Relaxed crystal structures

Li4CrTiO6 (C2), relaxed in r2SCAN:
{"group": "C2", "cell": {"a": 5.026, "b": 8.596, "c": 5.064, "beta": 110.12}, "sites": [["Li", "2a", 0, 0, 0], ["Li", "2a", 0, 0.3198, 0], ["Li", "2a", 0, 0.6756, 0], ["Li", "2b", 0, 0.1658, 0.5], ["Cr", "2b", 0, 0.8338, 0.5], ["Ti", "2b", 0, 0.4939, 0.5], ["O", "4c", 0.2191, 0.6662, 0.7277], ["O", "4c", 0.2532, 0.4814, 0.2745], ["O", "4c", 0.2462, 0.8404, 0.2705]]}

Cr2O5 (C2/c), relaxed in r2SCAN:
{"group": "C2/c", "cell": {"a": 11.715, "b": 4.549, "c": 5.132, "beta": 102.87}, "sites": [["Cr", "8f", 0.1409, 0.247, 0.261], ["O", "4e", 0, 0.0997, 0.25], ["O", "8f", 0.1067, 0.439, 0.9777], ["O", "8f", 0.2983, 0.4265, 0.3664]]}

Li3CrO4 (Pmn21), relaxed in r2SCAN:
{"group": "Pmn2_1", "cell": {"a": 6.264, "b": 5.389, "c": 4.921}, "sites": [["Li", "4b", 0.2477, 0.3312, 0.987], ["Li", "2a", 0.5, 0.8364, 0.9861], ["Cr", "2a", 0, 0.8295, -0.0052], ["O", "4b", 0.224, 0.6805, 0.8862], ["O", "2a", 0, 0.1292, 0.8876], ["O", "2a", 0.5, 0.1747, 0.8401]]}

Li2CrO3 (C2/c), relaxed in r2SCAN:
{"group": "C2/c", "cell": {"a": 5.095, "b": 8.37, "c": 4.948, "beta": 112.87}, "sites": [["Li", "4e", 0, 0.4187, 0.25], ["Li", "4e", 0, 0.7449, 0.25], ["Cr", "4e", 0, 0.0901, 0.25], ["O", "4d", 0.25, 0.25, 0.5], ["O", "8f", 0.2816, 0.5724, 0.4896]]}

Cr3O5 (C2/c), relaxed in r2SCAN:
{"group": "C2/c", "cell": {"a": 9.683, "b": 4.994, "c": 6.986, "beta": 111.75}, "sites": [["Cr", "4a", 0, 0, 0], ["Cr", "8f", 0.1267, 0.4937, 0.2151], ["O", "4e", 0, 0.8011, 0.25], ["O", "8f", 0.0825, 0.341, 0.4463], ["O", "8f", 0.1881, 0.1539, 0.1548]]}

Cr5O8 (P-1), relaxed in r2SCAN:
{"group": "P-1", "cell": {"a": 5.605, "b": 4.969, "c": 5.386, "alpha": 62.72, "beta": 106.58, "gamma": 89.69}, "sites": [["Cr", "1a", 0, 0, 0], ["Cr", "2i", 0.2482, 0.5145, 0.9542], ["Cr", "2i", 0.374, 0.2324, 0.5447], ["O", "2i", 0.0786, 0.2252, 0.2295], ["O", "2i", 0.3113, 0.6826, 0.2417], ["O", "2i", 0.5514, 0.2165, 0.2681], ["O", "2i", 0.8123, 0.7371, 0.2255]]}

CrTi2O5 (C2/c), relaxed in r2SCAN:
{"group": "C2/c", "cell": {"a": 10.181, "b": 5.007, "c": 7.008, "beta": 111.67}, "sites": [["Cr", "4a", 0, 0, 0], ["Ti", "8f", 0.1326, 0.5032, 0.2234], ["O", "4e", 0, 0.8037, 0.25], ["O", "8f", 0.0798, 0.3394, 0.4458], ["O", "8f", 0.1886, 0.155, 0.1573]]}
